Relaxed crystal structures

RbK2SmV2O8 (P-3m1), relaxed in r2SCAN+rVV10:
{"group": "P-3m1", "cell": {"a": 5.977, "c": 7.601}, "sites": [["Rb", "1a", 0, 0, 0], ["K", "2d", "1/3", "2/3", 0.3167], ["Sm", "1b", 0, 0, 0.5], ["V", "2d", "1/3", "2/3", 0.7638], ["O", "2d", "1/3", "2/3", 0.9806], ["O", "6i", 0.1772, 0.8228, 0.6819]]}

BaSm2O4 (Pnma), relaxed in r2SCAN+rVV10:
{"group": "Pnma", "cell": {"a": 10.485, "b": 3.547, "c": 12.313}, "sites": [["Ba", "4c", 0.7508, 0.25, 0.6481], ["Sm", "4c", 0.4245, 0.25, 0.1117], ["Sm", "4c", 0.4202, 0.25, 0.6107], ["O", "4c", 0.2123, 0.25, 0.168], ["O", "4c", 0.1219, 0.25, 0.4826], ["O", "4c", 0.5143, 0.25, 0.7825], ["O", "4c", 0.43, 0.25, 0.4234]]}

NaSmB4O8 (P21212), relaxed in r2SCAN+rVV10:
{"group": "P2_12_12", "cell": {"a": 6.089, "b": 11.745, "c": 4.268}, "sites": [["Sm", "2a", 0, 0, 0.0173], ["Na", "2b", 0, 0.5, 0.5293], ["B", "4c", 0.8801, 0.193, 0.5818], ["B", "4c", 0.8736, 0.3065, 0.0867], ["O", "4c", 0.8606, 0.0859, 0.4848], ["O", "4c", 0.8944, 0.2065, 0.909], ["O", "4c", 0.8314, 0.4092, 0.9779], ["O", "4c", 0.8984, 0.2908, 0.408]]}

NaSmB4O8 (P21212), relaxed in r2SCAN:
{"group": "P2_12_12", "cell": {"a": 6.244, "b": 11.714, "c": 4.278}, "sites": [["Sm", "2a", 0, 0, 0.0185], ["Na", "2b", 0, 0.5, 0.5359], ["B", "4c", 0.8818, 0.1937, 0.5807], ["B", "4c", 0.8717, 0.3072, 0.0858], ["O", "4c", 0.8621, 0.0863, 0.4843], ["O", "4c", 0.8964, 0.2075, 0.9072], ["O", "4c", 0.8249, 0.4097, 0.9781], ["O", "4c", 0.8991, 0.2916, 0.4061]]}

KSmB4O8 (P21212), relaxed in r2SCAN:
{"group": "P2_12_12", "cell": {"a": 6.754, "b": 11.93, "c": 4.29}, "sites": [["Sm", "2a", 0, 0, 0.0223], ["K", "2b", 0, 0.5, 0.5188], ["B", "4c", 0.8743, 0.1905, 0.5882], ["B", "4c", 0.8444, 0.3014, 0.0938], ["O", "4c", 0.8766, 0.0847, 0.4915], ["O", "4c", 0.8768, 0.2046, 0.9143], ["O", "4c", 0.7918, 0.4013, 0.9894], ["O", "4c", 0.8741, 0.2864, 0.4123]]}

SmAgB4O8 (P21212), relaxed in r2SCAN:
{"group": "P2_12_12", "cell": {"a": 6.25, "b": 11.94, "c": 4.282}, "sites": [["Sm", "2a", 0, 0, 0.0182], ["Ag", "2b", 0, 0.5, 0.5414], ["B", "4c", 0.8795, 0.1924, 0.5857], ["B", "4c", 0.8645, 0.304, 0.0904], ["O", "4c", 0.8725, 0.0865, 0.4893], ["O", "4c", 0.8878, 0.2063, 0.9117], ["O", "4c", 0.8189, 0.4053, 0.9847], ["O", "4c", 0.889, 0.2882, 0.41]]}

LiSmB4O8 (P21212), relaxed in r2SCAN+rVV10:
{"group": "P2_12_12", "cell": {"a": 5.68, "b": 11.863, "c": 4.271}, "sites": [["Sm", "2a", 0, 0, -0.015], ["Li", "2b", 0, 0.5, 0.6417], ["B", "4c", 0.851, 0.1842, 0.5516], ["B", "4c", 0.8639, 0.298, 0.0567], ["O", "4c", 0.8266, 0.0774, 0.4586], ["O", "4c", 0.875, 0.1983, 0.8786], ["O", "4c", 0.8414, 0.4008, 0.9427], ["O", "4c", 0.8715, 0.2806, 0.3775]]}

KSmZrO4 (Pc), relaxed in r2SCAN+rVV10:
{"group": "Pc", "cell": {"a": 6.709, "b": 6.8, "c": 5.824, "beta": 106.53}, "sites": [["Sm", "2a", 0, 0.127, 0.25], ["Zr", "2a", 0.0354, 0.6239, 0.2625], ["K", "2a", 0.5131, 0.3269, 0.5677], ["O", "2a", 0.1829, 0.146, 0.6539], ["O", "2a", 0.1941, 0.6087, 0.64], ["O", "2a", 0.852, 0.1543, 0.8459], ["O", "2a", 0.86, 0.6012, 0.8926]]}

Rb2SmSc2SbO8 (P-1), relaxed in r2SCAN+rVV10:
{"group": "P-1", "cell": {"a": 6.91, "b": 6.545, "c": 5.568, "alpha": 89.35, "beta": 105.2, "gamma": 91}, "sites": [["Sb", "1a", 0, 0, 0], ["Sm", "1c", 0, 0.5, 0], ["Sc", "2i", -0.0171, 0.2517, 0.4942], ["Rb", "2i", 0.4932, 0.2341, 0.6857], ["O", "2i", 0.1575, 0.0044, 0.3601], ["O", "2i", 0.1624, 0.5002, 0.417], ["O", "2i", 0.1527, 0.2223, 0.8772], ["O", "2i", 0.1622, 0.7845, 0.8886]]}

Cs2SmSc2SbO8 (P-1), relaxed in r2SCAN:
{"group": "P-1", "cell": {"a": 7.351, "b": 6.577, "c": 5.597, "alpha": 89.45, "beta": 104.55, "gamma": 91.2}, "sites": [["Sb", "1a", 0, 0, 0], ["Sm", "1c", 0, 0.5, 0], ["Sc", "2i", -0.0141, 0.2518, 0.4957], ["Cs", "2i", 0.4921, 0.2374, 0.6969], ["O", "2i", 0.1468, 0.0039, 0.3564], ["O", "2i", 0.151, 0.5012, 0.4136], ["O", "2i", 0.1438, 0.2229, 0.8771], ["O", "2i", 0.1508, 0.7849, 0.884]]}
